Relaxed structures from a DFT study of Sn in place of Ti at the 180° domain wall on (100) in tetragonal PbTiO3

They can include metastable forms and reference structures, such as a clean host or a free molecule. Learned potentials proposed many of the starting structures, and made any amorphous part.

The defect with the wall at one place (O108Pb36SnTi35), relaxed in r2SCAN+rVV10:
180
Lattice="8.2658 0 0 0 7.8106 0 0.0004 0.0001 35.1343" pbc="T T T"
Pb 4.106 0.195 0.002
Pb 8.241 0.195 0
O 2.038 1.868 0.002
O 6.171 1.869 0.001
Pb 4.105 4.1 0.002
Pb 8.239 4.1 0.001
O 2.039 5.774 0.001
O 6.17 5.774 0.001
O 0.076 1.922 1.919
O 4.209 1.922 1.919
Ti 1.888 2.008 1.942
Ti 6.022 2.008 1.941
O 0.076 5.827 1.919
O 4.209 5.827 1.92
Ti 1.888 5.913 1.942
Ti 6.021 5.914 1.942
O 2.147 3.881 1.962
O 6.281 3.881 1.963
O 2.147 7.786 1.962
O 6.28 7.786 1.963
Pb 3.772 0.03 3.898
Pb 7.905 0.03 3.898
O 2.189 1.927 3.9
O 6.322 1.927 3.9
Pb 3.771 3.935 3.898
Pb 7.905 3.935 3.898
O 2.188 5.833 3.899
O 6.323 5.833 3.9
O 0.095 1.938 5.843
O 4.229 1.938 5.843
Ti 1.867 1.951 5.846
Ti 6 1.951 5.845
O 2.19 3.893 5.848
O 6.323 3.893 5.849
O 0.096 5.843 5.843
O 4.229 5.843 5.841
Ti 1.867 5.856 5.844
Ti 6 5.856 5.844
O 2.19 7.798 5.848
O 6.323 7.798 5.849
O 2.192 1.939 7.796
O 6.324 1.939 7.798
Pb 3.772 3.899 7.796
Pb 7.905 3.901 7.796
O 2.194 5.845 7.794
O 6.323 5.844 7.797
Pb 3.772 7.807 7.796
Pb 7.905 7.805 7.796
O 0.095 1.941 9.747
Ti 1.865 1.943 9.748
O 4.232 1.941 9.747
Ti 6.003 1.944 9.747
O 2.189 3.894 9.743
O 6.324 3.893 9.749
O 0.096 5.846 9.741
Ti 1.866 5.849 9.741
O 4.231 5.846 9.748
Ti 6.001 5.849 9.745
O 2.189 7.8 9.743
O 6.324 7.799 9.749
O 2.189 1.942 11.694
O 6.327 1.94 11.702
Pb 3.771 3.891 11.69
Pb 7.907 3.9 11.697
O 2.184 5.846 11.688
O 6.334 5.846 11.697
Pb 3.772 7.807 11.69
Pb 7.907 7.799 11.696
O 0.084 1.939 13.649
O 2.195 3.889 13.63
Ti 1.865 5.849 13.632
O 4.234 5.848 13.619
Ti 6.001 5.849 13.645
O 2.194 7.806 13.629
Ti 1.849 1.943 13.652
O 4.247 1.941 13.662
Ti 6.027 1.946 13.654
O 6.322 3.895 13.658
O 0.095 5.845 13.657
O 6.326 7.797 13.66
Pb 3.805 0.042 15.549
Pb 3.805 3.854 15.549
O 2.229 5.847 15.545
O 2.195 1.941 15.594
O 6.318 1.935 15.617
Pb 7.891 3.933 15.646
O 6.284 5.844 15.609
Pb 7.887 7.784 15.636
O 2.227 0.049 17.573
O 0.094 1.943 17.577
Ti 1.869 1.948 17.575
O 4.229 1.933 17.579
Ti 5.993 1.954 17.576
O 2.236 3.838 17.569
O 6.283 3.891 17.57
O 4.195 5.848 17.573
O 8.245 5.818 17.588
Sn 1.979 5.852 17.572
Ti 6.002 5.861 17.574
O 6.296 7.795 17.57
Pb 7.887 0.008 19.503
O 2.19 1.934 19.549
O 6.312 1.918 19.525
Pb 7.899 3.983 19.486
O 6.273 5.832 19.532
Pb 3.812 0.088 19.593
Pb 3.809 3.893 19.603
O 2.228 5.819 19.599
O 0.059 1.924 21.528
O 4.228 1.913 21.507
Ti 1.865 2.009 21.497
Ti 6.056 2.015 21.497
O 2.158 3.874 21.511
O 6.27 3.881 21.469
O 0.073 5.824 21.508
Ti 1.887 5.918 21.513
Ti 6.026 5.916 21.509
O 2.148 7.793 21.499
O 6.282 7.781 21.472
O 4.212 5.83 21.561
Pb 4.111 0.207 23.434
O 2.033 1.865 23.448
O 6.169 1.87 23.44
Pb 4.109 4.098 23.445
O 6.19 5.77 23.445
Pb 8.253 0.189 23.456
Pb 8.253 4.106 23.452
O 2.015 5.778 23.455
O 4.001 1.922 25.364
O 8.134 1.922 25.361
Ti 2.189 2.008 25.384
Ti 6.322 2.009 25.383
O 1.929 3.882 25.406
O 6.062 3.88 25.408
O 4.003 5.828 25.354
O 8.134 5.826 25.375
Ti 2.191 5.915 25.391
Ti 6.322 5.915 25.387
O 1.926 7.787 25.412
O 6.065 7.786 25.405
Pb 0.306 0.035 27.344
Pb 4.441 0.036 27.34
O 1.888 1.927 27.345
O 6.022 1.925 27.343
Pb 0.306 3.94 27.342
Pb 4.441 3.938 27.342
O 1.893 5.83 27.346
O 6.018 5.832 27.344
O 3.983 1.935 29.29
O 8.116 1.935 29.292
Ti 2.211 1.96 29.29
Ti 6.343 1.96 29.29
O 1.888 3.892 29.293
O 6.021 3.891 29.29
O 3.984 5.84 29.294
O 8.115 5.84 29.289
Ti 2.212 5.865 29.292
Ti 6.343 5.866 29.291
O 1.888 7.797 29.291
O 6.021 7.797 29.291
Pb 0.307 0.035 31.239
Pb 4.439 0.035 31.239
O 1.889 1.925 31.238
O 6.021 1.926 31.238
Pb 0.306 3.94 31.239
Pb 4.439 3.94 31.239
O 1.887 5.831 31.238
O 6.023 5.83 31.238
O 4.001 1.922 33.218
O 8.134 1.922 33.218
Ti 2.189 2.009 33.194
Ti 6.322 2.009 33.195
O 1.93 3.881 33.175
O 6.063 3.881 33.176
O 4.001 5.827 33.217
O 8.134 5.827 33.219
Ti 2.189 5.914 33.195
Ti 6.322 5.915 33.195
O 1.93 7.786 33.176
O 6.062 7.786 33.175
